Relaxed structures from a DFT study of Al on Ge's site at the 90° Shockley partial in Ge (Fd-3m)

They can include metastable forms and reference structures, such as a clean host or a free molecule. Learned potentials proposed many of the starting structures, and made any amorphous part.

The defect in the dipole's cell (AlGe575, charge +1), relaxed in r2SCAN:
576
Lattice="19.6782 -19.7375 0.0104 21.9969 19.7375 -0.0297 0 0 16.0607" pbc="T T T"
Ge 20.498 -16.855 0.014
Ge 22.783 -16.021 0.014
Ge 15.725 -13.57 0.011
Ge 22.687 -13.56 0.009
Ge 18.044 -12.741 0.012
Ge 24.969 -12.697 0.006
Ge 11.006 -10.301 0.016
Ge 18.014 -10.27 0.008
Ge 24.94 -10.252 0.003
Ge 20.336 -9.452 0.006
Ge 20.371 -6.986 0.007
Ge 27.26 -6.999 -0.007
Ge 15.728 -6.161 0.002
Ge 22.695 -6.163 0.002
Ge 29.563 -6.2 0.014
Ge 8.615 -6.145 0.008
Ge 29.62 -3.763 0.023
Ge 8.531 -3.667 -0.002
Ge 15.832 -3.689 0.004
Ge 22.806 -3.698 0.004
Ge 3.832 -2.877 0.02
Ge 18.204 -2.88 0.002
Ge 25.138 -2.877 -0.006
Ge 18.522 -0.425 0.01
Ge 1.129 0.413 0.029
Ge 20.856 0.416 -0.01
Ge 35.508 2.801 0.002
Ge 7.673 2.92 -0.004
Ge 21.157 2.871 0.001
Ge 14.36 3.02 0.016
Ge 30.633 3.575 0.023
Ge 23.504 3.699 -0.002
Ge 37.811 3.697 -0.007
Ge 16.663 3.764 0.003
Ge 30.65 6.079 0.012
Ge 16.725 6.203 0.006
Ge 23.616 6.163 -0.002
Ge 32.996 6.93 -0.01
Ge 19.03 7.006 -0.002
Ge 25.957 6.971 0
Ge 25.987 9.443 -0.003
Ge 12.158 9.463 -0.015
Ge 19.05 9.457 0
Ge 14.46 10.259 0.021
Ge 21.355 10.281 -0.007
Ge 28.319 10.26 0.008
Ge 21.317 12.742 -0.01
Ge 28.293 12.739 -0.005
Ge 16.717 13.52 -0.017
Ge 23.624 13.563 -0.012
Ge 23.523 16.027 -0.013
Ge 18.891 16.836 -0.019
Ge 31.897 -2.944 0.107
Ge 3.494 -0.412 0.082
Ge 7.951 0.45 0.072
Ge 14.428 12.695 0.053
Ge 13.926 0.642 0.275
Al 32.489 -0.615 0.692
Ge 11.605 0.65 1.305
Ge 34.779 -0.593 1.777
Ge 11.043 3.002 1.843
Ge 12.197 -6.085 1.943
Ge 12.234 -3.579 1.876
Ge 24.344 0.402 1.936
Ge 8.717 7.069 1.939
Ge 17.035 -16.857 2.019
Ge 19.333 -16.019 2.022
Ge 19.226 -13.558 2.017
Ge 26.122 -13.523 1.999
Ge 14.495 -12.801 2.016
Ge 21.531 -12.734 2.014
Ge 14.497 -10.302 2.009
Ge 21.496 -10.273 2.011
Ge 28.376 -10.244 1.982
Ge 16.834 -9.466 2.018
Ge 30.692 -9.489 2.002
Ge 9.839 -9.439 2.024
Ge 23.8 -9.44 2.011
Ge 30.683 -7.068 2.005
Ge 16.871 -6.984 2.021
Ge 23.83 -6.984 2.01
Ge 9.845 -6.929 2.012
Ge 19.215 -6.171 2.016
Ge 26.14 -6.167 2.001
Ge 5.035 -3.688 2.034
Ge 19.326 -3.701 2.021
Ge 26.241 -3.711 2.005
Ge 35.221 -2.987 2.015
Ge 21.674 -2.876 2.008
Ge 28.551 -2.904 2.031
Ge 7.358 -2.827 2.043
Ge 14.676 -2.817 1.988
Ge 21.971 -0.418 1.99
Ge 28.819 -0.435 1.977
Ge 17.491 0.422 2.039
Ge 39.365 0.414 1.983
Ge 4.263 2.889 2.015
Ge 17.721 2.881 2.015
Ge 24.665 2.858 1.993
Ge 34.153 3.514 2
Ge 27.06 3.64 1.985
Ge 20.042 3.703 2.009
Ge 6.51 3.769 1.981
Ge 13.274 3.898 1.997
Ge 34.154 6.039 1.993
Ge 27.134 6.124 1.996
Ge 20.15 6.164 2.006
Ge 13.3 6.305 2.01
Ge 29.494 6.92 2.035
Ge 15.611 7.035 2.014
Ge 22.47 6.992 2.004
Ge 29.508 9.424 2.012
Ge 15.612 9.465 2.023
Ge 22.504 9.457 2.003
Ge 17.906 10.283 2.006
Ge 24.826 10.278 2.001
Ge 17.862 12.731 2.003
Ge 24.798 12.748 2
Ge 20.154 13.556 1.999
Ge 27.119 13.579 2.002
Ge 20.047 16.011 1.989
Ge 22.332 16.847 1.991
Ge 22.014 19.312 1.999
Ge 32.969 -6.256 2.095
Ge 32.942 -3.826 2.12
Ge 15.177 -0.384 2.086
Ge 4.671 0.435 2.087
Ge 31.69 2.74 2.114
Ge 7.084 -0.355 2.197
Ge 31.117 0.323 2.453
Ge 11.742 -0.357 3.607
Ge 35.799 0.351 3.831
Ge 11.13 -2.766 3.91
Ge 27.651 0.374 3.943
Ge 9.889 3.854 3.865
Ge 9.872 6.279 3.924
Ge 20.506 -16.85 4.03
Ge 22.789 -16.012 4.031
Ge 15.721 -13.583 4.018
Ge 22.685 -13.557 4.022
Ge 18.041 -12.752 4.022
Ge 24.975 -12.728 4.017
Ge 11.005 -10.306 4.026
Ge 18.015 -10.282 4.02
Ge 24.935 -10.28 4.014
Ge 20.336 -9.461 4.018
Ge 27.23 -9.463 3.997
Ge 13.331 -9.431 4.008
Ge 20.371 -6.996 4.018
Ge 27.233 -7.033 4.007
Ge 13.349 -6.926 3.986
Ge 29.543 -6.298 4.008
Ge 22.69 -6.168 4.015
Ge 8.684 -6.057 4.03
Ge 15.71 -6.132 4.026
Ge 29.569 -3.89 4.02
Ge 36.327 -3.774 4.035
Ge 22.799 -3.707 4.013
Ge 15.788 -3.649 4.035
Ge 8.671 -3.535 4.024
Ge 3.804 -2.886 4.03
Ge 18.181 -2.865 4.029
Ge 25.12 -2.887 4.006
Ge 3.475 -0.421 4.036
Ge 25.341 -0.427 3.991
Ge 38.192 -0.434 3.95
Ge 1.148 0.422 4.011
Ge 20.872 0.414 4.032
Ge 28.166 2.807 4.035
Ge 35.485 2.819 3.978
Ge 14.296 2.909 3.982
Ge 21.169 2.872 4.013
Ge 7.621 3.019 4.015
Ge 16.608 3.71 4.017
Ge 23.517 3.695 3.999
Ge 37.804 3.684 3.988
Ge 16.702 6.166 4.019
Ge 23.627 6.166 4.005
Ge 32.995 6.922 4.008
Ge 19.012 6.983 4.011
Ge 25.971 6.978 3.999
Ge 12.162 7.072 4.015
Ge 19.04 9.438 4.009
Ge 12.152 9.492 4.02
Ge 26.006 9.46 4.003
Ge 14.467 10.248 4.038
Ge 21.344 10.269 4.01
Ge 28.343 10.294 4.011
Ge 21.308 12.731 4.006
Ge 28.34 12.792 4.004
Ge 16.72 13.521 4.024
Ge 23.613 13.553 4.004
Ge 23.503 16.014 3.998
Ge 18.898 16.845 3.999
Ge 18.501 -0.409 4.087
Ge 14.034 0.446 4.065
Ge 30.605 3.582 4.139
Ge 30.64 6.085 4.082
Ge 14.443 12.673 4.064
Ge 31.799 -2.988 4.165
Ge 8.049 0.63 4.299
Ge 31.212 -0.64 4.739
Ge 10.36 0.639 5.341
Ge 28.899 -0.643 5.763
Ge 34.897 -0.45 5.944
Ge 39.365 0.409 5.948
Ge 10.924 2.981 5.872
Ge 17.012 -16.864 6.031
Ge 19.317 -16.03 6.036
Ge 19.217 -13.567 6.033
Ge 26.12 -13.508 6.039
Ge 14.547 -12.745 6.026
Ge 21.523 -12.744 6.032
Ge 14.521 -10.265 6.013
Ge 21.486 -10.283 6.029
Ge 28.383 -10.254 6
Ge 23.79 -9.459 6.021
Ge 30.685 -9.458 6.035
Ge 9.837 -9.445 6.035
Ge 16.853 -9.449 6.025
Ge 16.886 -6.978 6.023
Ge 23.811 -7.008 6.024
Ge 30.678 -7.034 6.039
Ge 9.844 -6.939 6.034
Ge 19.226 -6.169 6.024
Ge 26.116 -6.206 6.015
Ge 12.191 -6.092 6.009
Ge 26.177 -3.768 6.02
Ge 5.018 -3.708 6.028
Ge 19.339 -3.705 6.025
Ge 12.221 -3.589 5.985
Ge 28.477 -3.023 6.005
Ge 21.684 -2.876 6.022
Ge 35.17 -2.923 6.023
Ge 7.322 -2.821 6.02
Ge 21.978 -0.42 6.037
Ge 24.307 0.422 6.017
Ge 4.268 2.901 6.028
Ge 17.707 2.873 6.027
Ge 24.636 2.876 6.021
Ge 13.234 3.743 5.998
Ge 20.039 3.695 6.017
Ge 27.008 3.685 6.016
Ge 34.311 3.661 6.021
Ge 6.521 3.792 6.043
Ge 34.224 6.138 6.012
Ge 13.269 6.189 6.007
Ge 20.147 6.161 6.019
Ge 27.112 6.156 6.02
Ge 8.732 7.049 5.958
Ge 15.577 6.989 6.027
Ge 22.472 6.982 6.014
Ge 15.595 9.432 6.041
Ge 22.504 9.448 6.015
Ge 29.497 9.455 6.03
Ge 17.899 10.245 6.02
Ge 24.826 10.265 6.012
Ge 17.87 12.69 6.015
Ge 24.793 12.734 6.009
Ge 20.152 13.553 6.013
Ge 27.111 13.562 6.01
Ge 20.056 16.015 6.007
Ge 22.342 16.849 6.009
Ge 22.045 19.32 5.988
Ge 32.979 -6.261 6.08
Ge 32.947 -3.837 6.127
Ge 14.632 -2.816 6.067
Ge 6.804 -0.383 6.129
Ge 4.502 0.431 6.068
Ge 17.319 0.427 6.096
Ge 31.985 2.799 6.127
Ge 29.463 6.968 6.051
Ge 14.894 -0.347 6.203
Ge 32.616 0.386 6.432
Ge 10.229 -0.389 7.62
Ge 10.855 -2.803 7.917
Ge 27.929 0.345 7.853
Ge 36.035 0.375 7.924
Ge 9.891 3.841 7.912
Ge 20.501 -16.854 8.045
Ge 22.785 -16.018 8.045
Ge 15.727 -13.567 8.041
Ge 22.69 -13.557 8.039
Ge 18.046 -12.74 8.042
Ge 24.972 -12.693 8.037
Ge 11.005 -10.299 8.045
Ge 18.015 -10.269 8.039
Ge 24.944 -10.247 8.033
Ge 13.341 -9.457 8.023
Ge 20.337 -9.452 8.036
Ge 27.247 -9.431 8.008
Ge 13.374 -6.967 8
Ge 20.37 -6.986 8.038
Ge 27.267 -6.988 8.023
Ge 15.727 -6.161 8.032
Ge 22.693 -6.164 8.033
Ge 29.576 -6.188 8.043
Ge 8.615 -6.144 8.039
Ge 36.318 -3.793 8.008
Ge 8.531 -3.667 8.029
Ge 15.831 -3.689 8.034
Ge 22.802 -3.699 8.036
Ge 18.202 -2.88 8.033
Ge 25.132 -2.877 8.025
Ge 18.519 -0.425 8.042
Ge 25.51 -0.429 7.96
Ge 38.342 -0.434 7.984
Ge 20.85 0.417 8.023
Ge 28.205 2.813 7.983
Ge 35.516 2.814 8.032
Ge 7.673 2.919 8.026
Ge 21.154 2.871 8.031
Ge 14.361 3.019 8.046
Ge 23.5 3.7 8.028
Ge 37.821 3.702 8.024
Ge 16.663 3.763 8.033
Ge 30.646 6.089 8.04
Ge 16.725 6.201 8.035
Ge 23.613 6.165 8.029
Ge 9.865 6.265 7.967
Ge 32.995 6.933 8.018
Ge 12.165 7.038 8.009
Ge 19.031 7.004 8.028
Ge 25.954 6.974 8.029
Ge 25.986 9.445 8.027
Ge 12.158 9.461 8.015
Ge 19.052 9.455 8.031
Ge 14.461 10.256 8.049
Ge 21.356 10.279 8.023
Ge 28.316 10.266 8.038
Ge 21.318 12.74 8.021
Ge 28.291 12.743 8.025
Ge 16.722 13.507 8.013
Ge 23.625 13.562 8.019
Ge 23.524 16.025 8.018
Ge 18.895 16.832 8.012
Ge 29.609 -3.741 8.052
Ge 3.833 -2.878 8.052
Ge 3.498 -0.412 8.114
Ge 1.137 0.415 8.063
Ge 7.952 0.45 8.102
Ge 30.62 3.584 8.06
Ge 14.431 12.691 8.079
Ge 31.922 -2.98 8.173
Ge 13.927 0.641 8.305
Ge 32.488 -0.637 8.71
Ge 11.605 0.649 9.335
Ge 34.796 -0.631 9.762
Ge 12.234 -3.579 9.907
Ge 11.043 3.002 9.873
Ge 19.227 -13.557 10.047
Ge 26.122 -13.524 10.029
Ge 14.498 -12.798 10.047
Ge 21.531 -12.733 10.044
Ge 14.497 -10.3 10.039
Ge 21.497 -10.272 10.041
Ge 28.376 -10.245 10.012
Ge 16.834 -9.465 10.048
Ge 30.691 -9.491 10.031
Ge 23.801 -9.439 10.041
Ge 30.681 -7.071 10.036
Ge 23.831 -6.984 10.04
Ge 9.844 -6.928 10.042
Ge 19.214 -6.171 10.046
Ge 26.141 -6.167 10.031
Ge 12.197 -6.084 9.974
Ge 26.235 -3.711 10.034
Ge 35.221 -3.022 10.039
Ge 21.672 -2.876 10.04
Ge 14.676 -2.817 10.019
Ge 21.965 -0.418 10.023
Ge 28.8 -0.447 9.983
Ge 24.335 0.406 9.971
Ge 39.369 0.416 10.015
Ge 4.264 2.888 10.045
Ge 17.72 2.881 10.046
Ge 24.659 2.861 10.023
Ge 34.167 3.526 10.03
Ge 27.053 3.645 10.018
Ge 20.041 3.703 10.041
Ge 6.511 3.769 10.011
Ge 13.274 3.897 10.027
Ge 34.154 6.049 10.022
Ge 27.13 6.128 10.026
Ge 20.15 6.164 10.038
Ge 13.3 6.304 10.04
Ge 15.612 7.031 10.042
Ge 22.469 6.992 10.035
Ge 8.717 7.068 9.969
Ge 29.506 9.431 10.041
Ge 22.504 9.457 10.035
Ge 17.907 10.28 10.037
Ge 24.825 10.278 10.032
Ge 17.865 12.728 10.036
Ge 24.799 12.747 10.031
Ge 20.156 13.554 10.029
Ge 27.119 13.58 10.033
Ge 20.048 16.009 10.022
Ge 22.332 16.846 10.022
Ge 22.018 19.311 10.03
Ge 17.039 -16.856 10.051
Ge 19.336 -16.018 10.053
Ge 9.838 -9.438 10.054
Ge 16.871 -6.984 10.052
Ge 32.972 -6.278 10.124
Ge 5.036 -3.688 10.065
Ge 19.324 -3.701 10.052
Ge 28.547 -2.91 10.069
Ge 7.359 -2.827 10.073
Ge 15.176 -0.384 10.118
Ge 4.675 0.435 10.118
Ge 17.489 0.422 10.072
Ge 31.704 2.761 10.134
Ge 29.489 6.928 10.062
Ge 15.614 9.461 10.051
Ge 32.95 -3.853 10.185
Ge 7.086 -0.356 10.227
Ge 31.093 0.349 10.435
Ge 11.741 -0.357 11.638
Ge 11.13 -2.766 11.941
Ge 35.763 0.345 11.868
Ge 9.889 3.853 11.895
Ge 15.72 -13.585 12.05
Ge 24.975 -12.728 12.047
Ge 24.935 -10.28 12.045
Ge 20.336 -9.461 12.048
Ge 27.23 -9.463 12.027
Ge 13.331 -9.431 12.038
Ge 20.372 -6.996 12.048
Ge 27.233 -7.033 12.038
Ge 13.349 -6.926 12.016
Ge 29.544 -6.3 12.04
Ge 22.691 -6.166 12.045
Ge 22.8 -3.705 12.043
Ge 25.122 -2.884 12.038
Ge 25.352 -0.424 12.015
Ge 38.175 -0.437 11.965
Ge 1.152 0.423 12.04
Ge 27.668 0.376 11.972
Ge 35.48 2.818 12.012
Ge 14.295 2.91 12.012
Ge 21.168 2.872 12.045
Ge 7.622 3.018 12.045
Ge 16.607 3.711 12.049
Ge 23.516 3.696 12.033
Ge 37.802 3.681 12.017
Ge 23.626 6.166 12.037
Ge 9.872 6.278 11.954
Ge 32.996 6.922 12.04
Ge 19.012 6.983 12.043
Ge 25.97 6.979 12.032
Ge 12.162 7.071 12.045
Ge 19.039 9.438 12.042
Ge 12.152 9.491 12.05
Ge 26.005 9.46 12.034
Ge 21.344 10.269 12.042
Ge 28.343 10.294 12.042
Ge 21.308 12.73 12.039
Ge 28.34 12.791 12.035
Ge 23.613 13.552 12.035
Ge 23.504 16.013 12.029
Ge 18.897 16.845 12.028
Ge 20.508 -16.85 12.061
Ge 22.79 -16.012 12.062
Ge 22.685 -13.557 12.053
Ge 18.04 -12.753 12.052
Ge 11.005 -10.306 12.057
Ge 18.015 -10.283 12.05
Ge 8.684 -6.058 12.061
Ge 15.71 -6.132 12.057
Ge 29.571 -3.892 12.055
Ge 36.324 -3.767 12.08
Ge 15.787 -3.649 12.066
Ge 8.672 -3.535 12.054
Ge 3.804 -2.887 12.061
Ge 18.18 -2.865 12.061
Ge 3.477 -0.421 12.066
Ge 18.5 -0.409 12.119
Ge 14.033 0.446 12.096
Ge 20.872 0.414 12.066
Ge 28.166 2.813 12.063
Ge 30.639 6.089 12.1
Ge 16.701 6.167 12.051
Ge 14.469 10.239 12.065
Ge 14.448 12.661 12.095
Ge 16.719 13.524 12.054
Ge 31.806 -3.002 12.21
Ge 30.604 3.591 12.162
Ge 8.049 0.629 12.33
Ge 31.254 -0.638 12.732
Ge 10.36 0.639 13.372
Ge 28.931 -0.648 13.778
Ge 10.924 2.981 13.903
Ge 14.523 -10.264 14.044
Ge 28.381 -10.257 14.03
Ge 26.117 -6.204 14.046
Ge 12.191 -6.093 14.04
Ge 26.184 -3.765 14.048
Ge 12.22 -3.589 14.015
Ge 28.488 -3.027 14.043
Ge 34.859 -0.437 13.984
Ge 24.323 0.419 14.048
Ge 39.355 0.408 13.969
Ge 13.234 3.744 14.029
Ge 20.039 3.696 14.049
Ge 34.226 6.137 14.044
Ge 13.268 6.191 14.038
Ge 8.731 7.047 13.988
Ge 22.472 6.982 14.046
Ge 22.503 9.448 14.046
Ge 24.826 10.264 14.044
Ge 17.866 12.696 14.049
Ge 24.793 12.734 14.04
Ge 20.15 13.555 14.043
Ge 27.112 13.561 14.041
Ge 20.054 16.017 14.04
Ge 22.341 16.85 14.037
Ge 22.039 19.32 14.01
Ge 17.008 -16.865 14.062
Ge 19.314 -16.032 14.065
Ge 19.215 -13.568 14.064
Ge 26.119 -13.509 14.069
Ge 14.546 -12.744 14.057
Ge 21.522 -12.745 14.062
Ge 21.485 -10.284 14.059
Ge 23.79 -9.459 14.051
Ge 30.683 -9.461 14.065
Ge 9.837 -9.447 14.067
Ge 16.854 -9.449 14.055
Ge 16.887 -6.977 14.053
Ge 23.812 -7.008 14.054
Ge 30.675 -7.039 14.073
Ge 9.844 -6.941 14.064
Ge 32.981 -6.277 14.104
Ge 19.227 -6.168 14.054
Ge 5.018 -3.709 14.059
Ge 19.341 -3.704 14.055
Ge 21.687 -2.875 14.053
Ge 35.151 -2.912 14.058
Ge 7.321 -2.822 14.05
Ge 14.631 -2.816 14.098
Ge 21.988 -0.42 14.065
Ge 4.502 0.431 14.099
Ge 17.319 0.428 14.128
Ge 31.982 2.799 14.127
Ge 4.267 2.901 14.059
Ge 17.707 2.874 14.059
Ge 24.64 2.875 14.051
Ge 27.012 3.683 14.05
Ge 34.305 3.661 14.054
Ge 6.521 3.792 14.074
Ge 20.148 6.161 14.05
Ge 27.114 6.154 14.05
Ge 15.576 6.99 14.059
Ge 29.468 6.961 14.082
Ge 15.595 9.433 14.074
Ge 29.498 9.45 14.059
Ge 17.898 10.25 14.05
Ge 32.939 -3.862 14.174
Ge 6.804 -0.383 14.16
Ge 14.894 -0.347 14.235
Ge 32.575 0.402 14.47
Ge 10.229 -0.389 15.651
Ge 10.854 -2.803 15.948
Ge 27.963 0.339 15.887
Ge 9.891 3.842 15.943
Ge 27.242 -9.438 16.038
Ge 13.375 -6.968 16.031
Ge 36.307 -3.778 16.045
Ge 25.534 -0.431 15.989
Ge 38.337 -0.431 16.006
Ge 36.03 0.358 15.971
Ge 28.218 2.809 16.013
Ge 9.864 6.266 15.997
Ge 12.165 7.04 16.04
Ge 13.341 -9.457 16.054
